Relaxed structures from a DFT study of these cases:
- the reaction Hf(NMe2)4 → C8H23HfN4* + H* (by C-H scission; Hf(NMe2)4 = tetrakis(dimethylamido)hafnium) at a full inhibitor layer of 3-hexyne (bound by hexyne → C6H9* + ½ H2; 3.2 per nm²), less one molecule per cell, on bare Ru(0001)
- tetrakis(dimethylamido)hafnium adsorbed on a full inhibitor layer of 3-hexyne (bound by hexyne → C6H9* + ½ H2; 3.2 per nm²), less one molecule per cell, on bare Ru(0001)
- the reaction Hf(NMe2)4 → Hf(NMe2)3* + NMe2* (Hf(NMe2)4 = tetrakis(dimethylamido)hafnium) at a full inhibitor layer of 3-hexyne (bound by hexyne → C6H9* + ½ H2; 3.2 per nm²) on bare Ru(0001)
- the reaction Hf(NMe2)4 → Hf(NMe2)3* + NMe2* (Hf(NMe2)4 = tetrakis(dimethylamido)hafnium) at a full inhibitor layer of 3-hexyne (bound by hexyne → C6H9* + ½ H2; 3.2 per nm²), less one molecule per cell, on bare Ru(0001)
- the reaction Hf(NMe2)4 → C8H23HfN4* + H* (by C-H scission; Hf(NMe2)4 = tetrakis(dimethylamido)hafnium) at a full inhibitor layer of 3-hexyne (bound by hexyne → C6H9* + ½ H2; 3.2 per nm²) on bare Ru(0001)
- tetrakis(dimethylamido)hafnium adsorbed on a full inhibitor layer of 3-hexyne (bound by hexyne → C6H9* + ½ H2; 3.2 per nm²) on bare Ru(0001)

They can include metastable forms and reference structures, such as a clean host or a free molecule. Learned potentials proposed many of the starting structures, and made any amorphous part.

A slab (C32H60HfN4Ru100), relaxed in r2SCAN+rVV10 with the first 50 atoms held:
197
Lattice="13.485 0 0 -6.7425 11.6784 0 0 0 30" pbc="T T F"
Ru 0 1.557 6
Ru 2.697 1.557 6
Ru 5.394 1.557 6
Ru 8.091 1.557 6
Ru 10.788 1.557 6
Ru -1.349 3.893 6
Ru 1.348 3.893 6
Ru 4.045 3.893 6
Ru 6.742 3.893 6
Ru 9.439 3.893 6
Ru -2.697 6.229 6
Ru 0 6.229 6
Ru 2.697 6.229 6
Ru 5.394 6.229 6
Ru 8.091 6.229 6
Ru -4.046 8.564 6
Ru -1.349 8.564 6
Ru 1.348 8.564 6
Ru 4.045 8.564 6
Ru 6.742 8.564 6
Ru -5.394 10.9 6
Ru -2.697 10.9 6
Ru 0 10.9 6
Ru 2.697 10.9 6
Ru 5.394 10.9 6
Ru 1.348 0.779 8.126
Ru 4.045 0.779 8.126
Ru 6.742 0.779 8.126
Ru 9.439 0.779 8.126
Ru 12.136 0.779 8.126
Ru 0 3.114 8.126
Ru 2.697 3.114 8.126
Ru 5.394 3.114 8.126
Ru 8.091 3.114 8.126
Ru 10.788 3.114 8.126
Ru -1.349 5.45 8.126
Ru 1.348 5.45 8.126
Ru 4.045 5.45 8.126
Ru 6.742 5.45 8.126
Ru 9.439 5.45 8.126
Ru -2.697 7.786 8.126
Ru 0 7.786 8.126
Ru 2.697 7.786 8.126
Ru 5.394 7.786 8.126
Ru 8.091 7.786 8.126
Ru -4.046 10.121 8.126
Ru -1.349 10.121 8.126
Ru 1.348 10.121 8.126
Ru 4.045 10.121 8.126
Ru 6.742 10.121 8.126
Ru 10.787 1.556 10.23
Ru -1.357 3.89 10.241
Ru 1.344 3.895 10.24
Ru 4.043 3.878 10.224
Ru 6.75 3.899 10.233
Ru 9.436 3.906 10.229
Ru 2.71 6.206 10.237
Ru -4.047 8.56 10.217
Ru -1.336 8.576 10.249
Ru 1.352 8.564 10.229
Ru 4.034 8.559 10.238
Ru 6.734 8.569 10.246
Ru -2.705 10.894 10.242
Ru -0.001 10.917 10.246
Ru 5.391 10.894 10.239
Ru -0.012 1.549 10.254
Ru 2.689 1.559 10.255
Ru 5.393 1.564 10.264
Ru 8.097 1.564 10.252
Ru -2.692 6.237 10.261
Ru -0.001 6.241 10.255
Ru 5.383 6.221 10.252
Ru 8.101 6.239 10.263
Ru -5.382 10.891 10.256
Ru 2.697 10.916 10.253
Ru 1.355 0.747 12.297
Ru 6.807 0.777 12.298
Ru 8.057 3.144 12.288
Ru 10.73 3.201 12.344
Ru 6.754 5.447 12.29
Ru -1.313 5.464 12.297
Ru 1.323 5.451 12.274
Ru 2.67 7.719 12.34
Ru 5.422 7.766 12.292
Ru 6.72 10.142 12.286
Ru -1.339 10.178 12.284
Ru 12.137 0.727 12.382
Ru 4.059 0.828 12.359
Ru 9.429 0.82 12.37
Ru 0.011 3.129 12.385
Ru 2.616 3.069 12.374
Ru 5.477 3.074 12.368
Ru 4.057 5.452 12.373
Ru 9.448 5.506 12.376
Ru -2.606 7.754 12.367
Ru -0.015 7.791 12.356
Ru 8.002 7.763 12.358
Ru -4.034 10.141 12.375
Ru 4.073 10.09 12.394
Ru 1.308 10.182 12.356
C 12.113 2.255 13.81
C 4.016 3.784 13.792
C -4.061 8.468 13.754
C 2.661 9.224 13.799
C 10.809 1.713 13.872
C 4.095 2.372 13.903
C -4.038 7.045 13.904
C 1.365 8.66 13.856
C -0.359 2.949 14.537
C 4.032 5.035 14.507
C -4.002 9.696 14.504
C 3.773 9.718 14.541
H 1.901 5.266 14.728
H 4.919 7.876 14.685
H -1.337 4.864 14.778
H 7.374 10.013 14.82
H -0.908 9.878 14.859
H 0.415 2.317 14.974
H 4.982 5.274 14.987
H -3.031 9.894 14.959
H 3.91 0.598 15.092
H 9.321 0.756 15.111
H 0.01 7.565 15.133
H 3.606 10.657 15.056
C 10.146 1.471 15.221
C 4.195 1.646 15.234
H 7.464 5.544 15.188
C 0.669 8.439 15.19
C 2.825 5.524 15.263
H 9.937 5.515 15.338
C 9.41 6.474 15.31
C 4.678 8.768 15.285
C -5.16 10.179 15.34
C -0.724 4.158 15.356
H 2.852 6.609 15.367
H 5.256 1.63 15.512
H 9.666 2.415 15.509
H -5.079 11.252 15.537
H 5.615 9.252 15.561
C -0.138 9.659 15.61
H 0.163 4.691 15.702
H 0.494 10.547 15.686
C 7.981 6.282 15.811
H 7.418 7.217 15.756
H 11.735 0.182 15.96
H 2.333 2.431 16.02
H -3.534 7.164 15.973
H 1.426 8.219 15.955
H -1.311 3.882 16.243
H 4.205 8.407 16.21
C 11.115 1.011 16.309
H 2.756 5.086 16.268
H -5.209 9.66 16.308
C 3.362 2.267 16.35
H 11.79 1.814 16.603
H -0.629 9.492 16.573
H 3.774 3.229 16.654
H 7.977 5.928 16.845
H -1.496 6.264 17.045
H -2.639 10.972 17.039
H 10.569 0.686 17.197
H 3.343 1.614 17.224
H 2.568 9.915 17.188
H 0.15 6.743 17.478
H -3.07 9.429 17.788
C -0.798 6.383 17.887
C -2.796 10.465 18.003
H 1.553 11.079 18.049
H 2.684 7.547 18.098
H 5.795 0.756 18.223
C 2.199 10.207 18.183
H -0.624 5.378 18.305
H -3.656 10.954 18.489
H -3.336 6.716 18.691
N 1.479 9.135 18.828
N -1.614 10.513 18.829
H 3.074 10.519 18.774
N -1.311 7.298 18.88
C 2.31 7.968 19.045
C 5.535 0.191 19.132
C -2.552 6.826 19.457
H 1.744 7.171 19.546
Hf -0.431 9.015 19.517
H 4.742 0.75 19.652
H 3.186 8.193 19.674
H 6.415 0.195 19.787
H -2.432 5.848 19.946
H -2.924 7.528 20.211
N -0.467 9.14 21.559
H -2.456 9.806 21.65
H 1.526 8.536 21.841
C -1.639 9.52 22.317
C 0.647 8.819 22.425
H -1.998 8.699 22.958
H -1.435 10.378 22.977
H 0.411 7.983 23.101
H 0.933 9.674 23.057

A slab (C32H60HfN4Ru100), relaxed in r2SCAN+rVV10 with the first 50 atoms held:
197
Lattice="13.485 0 0 -6.7425 11.6784 0 0 0 30" pbc="T T F"
Ru 0 1.557 6
Ru 2.697 1.557 6
Ru 5.394 1.557 6
Ru 8.091 1.557 6
Ru 10.788 1.557 6
Ru -1.349 3.893 6
Ru 1.348 3.893 6
Ru 4.045 3.893 6
Ru 6.742 3.893 6
Ru 9.439 3.893 6
Ru -2.697 6.229 6
Ru 0 6.229 6
Ru 2.697 6.229 6
Ru 5.394 6.229 6
Ru 8.091 6.229 6
Ru -4.046 8.564 6
Ru -1.349 8.564 6
Ru 1.348 8.564 6
Ru 4.045 8.564 6
Ru 6.742 8.564 6
Ru -5.394 10.9 6
Ru -2.697 10.9 6
Ru 0 10.9 6
Ru 2.697 10.9 6
Ru 5.394 10.9 6
Ru 1.348 0.779 8.126
Ru 4.045 0.779 8.126
Ru 6.742 0.779 8.126
Ru 9.439 0.779 8.126
Ru 12.136 0.779 8.126
Ru 0 3.114 8.126
Ru 2.697 3.114 8.126
Ru 5.394 3.114 8.126
Ru 8.091 3.114 8.126
Ru 10.788 3.114 8.126
Ru -1.349 5.45 8.126
Ru 1.348 5.45 8.126
Ru 4.045 5.45 8.126
Ru 6.742 5.45 8.126
Ru 9.439 5.45 8.126
Ru -2.697 7.786 8.126
Ru 0 7.786 8.126
Ru 2.697 7.786 8.126
Ru 5.394 7.786 8.126
Ru 8.091 7.786 8.126
Ru -4.046 10.121 8.126
Ru -1.349 10.121 8.126
Ru 1.348 10.121 8.126
Ru 4.045 10.121 8.126
Ru 6.742 10.121 8.126
Ru 10.789 1.554 10.23
Ru -1.354 3.889 10.239
Ru 1.345 3.893 10.242
Ru 4.043 3.879 10.223
Ru 6.751 3.898 10.231
Ru 9.436 3.906 10.224
Ru 2.709 6.208 10.24
Ru -4.045 8.562 10.217
Ru 1.353 8.564 10.23
Ru 4.034 8.559 10.24
Ru 6.733 8.569 10.244
Ru -2.707 10.894 10.242
Ru -0.003 10.916 10.243
Ru 5.389 10.896 10.246
Ru -0.012 1.547 10.256
Ru 2.692 1.559 10.258
Ru 5.394 1.563 10.263
Ru 8.098 1.564 10.252
Ru -2.693 6.236 10.257
Ru -0.002 6.241 10.254
Ru 5.382 6.222 10.253
Ru 8.101 6.24 10.262
Ru -1.335 8.576 10.254
Ru -5.383 10.89 10.258
Ru 2.697 10.915 10.254
Ru 1.358 0.748 12.302
Ru 6.811 0.775 12.297
Ru 8.06 3.145 12.287
Ru 10.732 3.192 12.334
Ru 6.754 5.448 12.288
Ru -1.314 5.466 12.296
Ru 1.324 5.451 12.274
Ru 2.676 7.716 12.347
Ru 5.425 7.767 12.293
Ru 8.014 7.758 12.347
Ru 6.718 10.141 12.289
Ru -1.342 10.181 12.284
Ru 12.141 0.731 12.393
Ru 4.059 0.832 12.364
Ru 9.432 0.821 12.37
Ru 0.009 3.137 12.388
Ru 2.614 3.069 12.372
Ru 5.487 3.071 12.364
Ru 4.055 5.453 12.376
Ru 9.443 5.504 12.37
Ru -2.594 7.753 12.37
Ru -0.011 7.79 12.359
Ru -4.05 10.141 12.383
Ru 4.07 10.09 12.4
Ru 1.306 10.181 12.354
C -4.01 8.443 13.75
C 12.104 2.29 13.814
C 4.035 3.781 13.765
C 2.64 9.244 13.796
C 10.813 1.715 13.875
C 4.119 2.362 13.899
C 9.42 7.021 13.902
C 1.355 8.649 13.855
C -0.401 3.034 14.538
C 4.072 5.012 14.51
C -4.054 9.663 14.51
C 3.743 9.74 14.55
H -1.498 4.894 14.708
H 4.901 7.911 14.734
H 7.31 9.664 14.818
H 1.953 5.135 14.85
H -0.899 9.926 14.898
H 0.384 2.451 15.015
H 5.036 5.247 14.963
H -3.109 9.963 14.961
H 3.575 10.69 15.046
H 9.315 0.781 15.12
H 7.453 5.428 15.115
H -0.034 7.614 15.144
H 4.576 0.714 15.205
C 10.145 1.491 15.225
C 0.661 8.459 15.196
C 4.214 1.745 15.283
C -0.818 4.265 15.303
C 2.887 5.455 15.328
H 9.909 5.507 15.35
C 9.35 6.446 15.306
C 4.619 8.794 15.329
H 2.129 1.247 15.41
H 2.858 6.542 15.419
C -5.267 9.962 15.353
H 9.671 2.441 15.502
H 0.041 4.876 15.584
C -0.09 9.72 15.611
H 0.571 10.591 15.604
H -5.35 11.024 15.587
H 7.308 7.099 15.673
H 5.531 9.288 15.661
H 4.971 2.306 15.847
C 7.912 6.193 15.753
H 11.72 0.196 15.981
C 2.877 1.768 16.011
H -3.645 7.15 15.992
H 1.413 8.209 15.955
H 2.528 2.791 16.163
H -1.357 4.003 16.225
H 4.103 8.422 16.225
C 11.109 1.036 16.319
H 2.913 5.033 16.343
H -5.243 9.408 16.303
H 11.792 1.838 16.6
H -0.519 9.614 16.612
H 7.886 5.841 16.788
H 2.949 1.273 16.983
H -2.803 10.436 17.057
H 10.56 0.728 17.211
H 2.445 9.918 17.207
H -0.633 7.201 17.434
H -2.009 6.141 17.769
H 2.649 7.498 17.817
H 5.623 0.38 17.934
H -3.082 8.931 17.951
H -0.355 5.581 18.085
C -1.022 6.456 18.142
C -2.874 9.998 18.065
C 2.159 10.105 18.254
H 1.499 10.977 18.256
H -3.746 10.462 18.553
C 2.368 7.793 18.84
N -1.662 10.207 18.82
H 3.079 10.377 18.794
N 1.509 8.96 18.853
C -1.328 11.613 18.921
H 1.867 6.936 19.301
H 4.598 0.514 19.378
H 3.304 7.97 19.392
H 6.302 0.084 19.548
N -1.091 6.999 19.484
Hf -0.365 8.883 19.667
H -2.608 5.705 20.183
C -1.591 6.038 20.438
H -0.958 5.137 20.476
H -1.616 6.474 21.437
N -0.228 9.321 21.648
H -2.224 9.966 21.768
H 1.795 8.808 21.875
C -1.341 9.859 22.404
C 0.962 9.2 22.464
H -1.107 10.85 22.822
H 1.272 10.171 22.877
H -1.611 9.208 23.248
H 0.802 8.522 23.316

A slab (C24H36Ru100), relaxed in r2SCAN+rVV10 with the first 50 atoms held:
160
Lattice="13.485 0 0 -6.7425 11.6784 0 0 0 25" pbc="T T F"
Ru 0 1.557 6
Ru 2.697 1.557 6
Ru 5.394 1.557 6
Ru 8.091 1.557 6
Ru 10.788 1.557 6
Ru -1.349 3.893 6
Ru 1.348 3.893 6
Ru 4.045 3.893 6
Ru 6.742 3.893 6
Ru 9.439 3.893 6
Ru -2.697 6.229 6
Ru 0 6.229 6
Ru 2.697 6.229 6
Ru 5.394 6.229 6
Ru 8.091 6.229 6
Ru -4.046 8.564 6
Ru -1.349 8.564 6
Ru 1.348 8.564 6
Ru 4.045 8.564 6
Ru 6.742 8.564 6
Ru -5.394 10.9 6
Ru -2.697 10.9 6
Ru 0 10.9 6
Ru 2.697 10.9 6
Ru 5.394 10.9 6
Ru 1.348 0.779 8.126
Ru 4.045 0.779 8.126
Ru 6.742 0.779 8.126
Ru 9.439 0.779 8.126
Ru 12.136 0.779 8.126
Ru 0 3.114 8.126
Ru 2.697 3.114 8.126
Ru 5.394 3.114 8.126
Ru 8.091 3.114 8.126
Ru 10.788 3.114 8.126
Ru -1.349 5.45 8.126
Ru 1.348 5.45 8.126
Ru 4.045 5.45 8.126
Ru 6.742 5.45 8.126
Ru 9.439 5.45 8.126
Ru -2.697 7.786 8.126
Ru 0 7.786 8.126
Ru 2.697 7.786 8.126
Ru 5.394 7.786 8.126
Ru 8.091 7.786 8.126
Ru -4.046 10.121 8.126
Ru -1.349 10.121 8.126
Ru 1.348 10.121 8.126
Ru 4.045 10.121 8.126
Ru 6.742 10.121 8.126
Ru 10.789 1.554 10.23
Ru -1.354 3.89 10.238
Ru 1.344 3.896 10.24
Ru 4.043 3.879 10.222
Ru 6.751 3.899 10.231
Ru 9.435 3.905 10.221
Ru 2.708 6.208 10.237
Ru -4.045 8.563 10.217
Ru 1.354 8.564 10.231
Ru 4.034 8.559 10.24
Ru 6.734 8.571 10.245
Ru -2.707 10.893 10.241
Ru -0.004 10.915 10.244
Ru 5.389 10.897 10.247
Ru -0.011 1.547 10.255
Ru 2.692 1.558 10.259
Ru 5.395 1.561 10.263
Ru 8.098 1.563 10.251
Ru -2.692 6.235 10.255
Ru -0.001 6.241 10.254
Ru 5.381 6.222 10.252
Ru 8.101 6.24 10.261
Ru -1.335 8.577 10.251
Ru -5.383 10.89 10.259
Ru 2.696 10.914 10.256
Ru 1.359 0.747 12.303
Ru 6.811 0.771 12.298
Ru 8.061 3.144 12.285
Ru 10.73 3.193 12.331
Ru -1.313 5.464 12.294
Ru 1.325 5.453 12.273
Ru 6.755 5.45 12.287
Ru 2.68 7.713 12.348
Ru 5.426 7.768 12.292
Ru 6.719 10.141 12.29
Ru -1.344 10.181 12.285
Ru 12.141 0.732 12.393
Ru 4.06 0.832 12.368
Ru 9.431 0.821 12.37
Ru 0.01 3.138 12.387
Ru 2.613 3.069 12.368
Ru 5.494 3.067 12.361
Ru 4.057 5.454 12.374
Ru 9.444 5.503 12.368
Ru -2.594 7.752 12.364
Ru -0.013 7.792 12.361
Ru 8.013 7.76 12.35
Ru -4.045 10.141 12.391
Ru 4.072 10.091 12.402
Ru 1.301 10.178 12.363
C 12.099 2.304 13.811
C 4.051 3.778 13.751
C -4.006 8.439 13.752
C 2.642 9.245 13.799
C 10.814 1.718 13.871
C 4.109 2.357 13.893
C 9.421 7.017 13.897
C 1.365 8.635 13.856
C -0.405 3.046 14.536
C 4.11 5.002 14.505
C -4.022 9.654 14.522
C 3.741 9.747 14.552
H -1.472 4.928 14.689
H 4.893 7.918 14.762
H 2.003 5.139 14.902
H 5.086 5.225 14.938
H 7.344 9.682 14.853
H 0.373 2.46 15.018
H -3.067 9.929 14.971
H 3.566 10.697 15.045
H 9.319 0.781 15.114
H 7.445 5.434 15.103
H -0.105 7.632 15.082
H -0.652 10.08 15.092
H 4.557 0.738 15.238
C 10.147 1.493 15.22
C 0.685 8.383 15.194
C 4.183 1.765 15.288
C -0.812 4.286 15.292
H 9.897 5.478 15.322
C 9.353 6.426 15.295
C 4.615 8.81 15.344
H 2.098 1.257 15.363
C 2.952 5.441 15.358
C -5.222 9.965 15.378
H 9.67 2.44 15.499
H 2.941 6.525 15.468
H 0.055 4.881 15.584
H -5.287 11.026 15.617
C 7.914 6.187 15.746
H 7.321 7.101 15.675
H 5.531 9.305 15.665
C 0.097 9.663 15.776
H 4.916 2.349 15.859
H 1.424 7.963 15.885
H 0.87 10.425 15.907
H 11.744 0.217 15.958
C 2.826 1.79 15.977
H -3.626 7.112 15.987
H 2.469 2.812 16.102
H -1.369 4.036 16.207
H 4.097 8.457 16.247
C 11.117 1.039 16.31
H -5.191 9.408 16.326
H 3.004 5.001 16.364
H 11.784 1.849 16.604
H -0.375 9.468 16.741
H 7.887 5.827 16.777
H 2.868 1.313 16.959
H 10.573 0.706 17.197
